Na2PtI2Br4 (P-1)

Na2PtI2Br4 was derived from Na2PtI6 (R-3; itself a constructed crystal) by replacing 66.7% of the I by Br in an ordered pattern.

Method
The geometry is from r2SCAN+D3(BJ) (our DFT code, 500 eV cutoff) under symmetry constraints. Values from the hybrid HSE06+D3(BJ) (our DFT code) follow a separate relaxation.

Computing times, on virtual CPUs of a shared AMD EPYC server
Method | k-points | One run
r2SCAN+D3(BJ) (our DFT code) | 4×4×4 | 2.6 min on 1 CPU
r2SCAN+D3(BJ) (GPAW) | 4×4×4 | not given
r2SCAN (GPAW) | 4×4×4 | not given
DD-r2SCANH (VASP) | 2×2×2 | not given
HSE06+D3(BJ) (our DFT code) | 2×2×2 | 43 s on 1 CPU
One run is the wall time to compute the 9-atom cell from scratch, at fixed geometry with those k-points, plus any analysis of its bands, orbitals and charges, which differs between methods. One run of DD-r2SCANH (VASP) leaves out the run for its permittivity. Semilocal runs correct the energies, forces and stresses of HSE06+D3(BJ) (our DFT code) for a coarse k-mesh, and a single run's time leaves them out.

Spin-orbit coupling is left out of the properties listed below, though the crystal holds I and Pt. The formation energy's elemental references include the Br2 molecule and the I2 molecule. HSE06+D3(BJ) (our DFT code): In tests on layered crystals, this functional made a layer's own lattice about 1% too small, and put the layers about 3% too close. The HSE06+D3(BJ) k-mesh is coarse, which can put its gap about 0.05 eV off.

Properties
Band gap (eV): r2SCAN+D3(BJ) gives 1.42, HSE06+D3(BJ) gives 1.94
Formation energy (eV/atom): r2SCAN+D3(BJ) gives −1.129, HSE06+D3(BJ) gives −1.125
Volume per atom (Å³): r2SCAN+D3(BJ) gives 30.40, HSE06+D3(BJ) gives 28.76
Bulk modulus (GPa): HSE06+D3(BJ) gives 18

In r2SCAN+D3(BJ) the gap is nearly direct; the valence edge is mainly I p; the conduction edge is mainly I p and Pt d. The hybrid DD-r2SCANH in the program VASP disagrees on the band gap, giving 2.53 eV. SCAN+rVV10 in the program VASP has no result, as its relaxation didn't settle in 14 steps.

Stability
At 0 K, r2SCAN+D3(BJ) finds no imaginary vibration at the zone centre. Its r2SCAN+D3(BJ) energy of mixing from Na2PtI6 and Na2PtBr6 in the R-3 structure is +6 meV/atom.

Structure
The crystal is triclinic (P-1). Its primitive cell in extended XYZ format, in Å:
9
Lattice="3.5276 -6.0107 -1.8983 -0.0394 -6.2117 4.2855 -3.6944 -6.0972 -1.949" pbc="T T T"
Na -0.212 -12.587 0.348
Na 0.006 -5.733 0.09
Br -2.57 -10.836 0.688
Br 2.363 -7.484 -0.25
Br 1.441 -10.809 2.141
Br -1.647 -7.511 -1.703
I 0.653 -10.492 -1.858
I -0.859 -7.827 2.297
Pt 0 0 0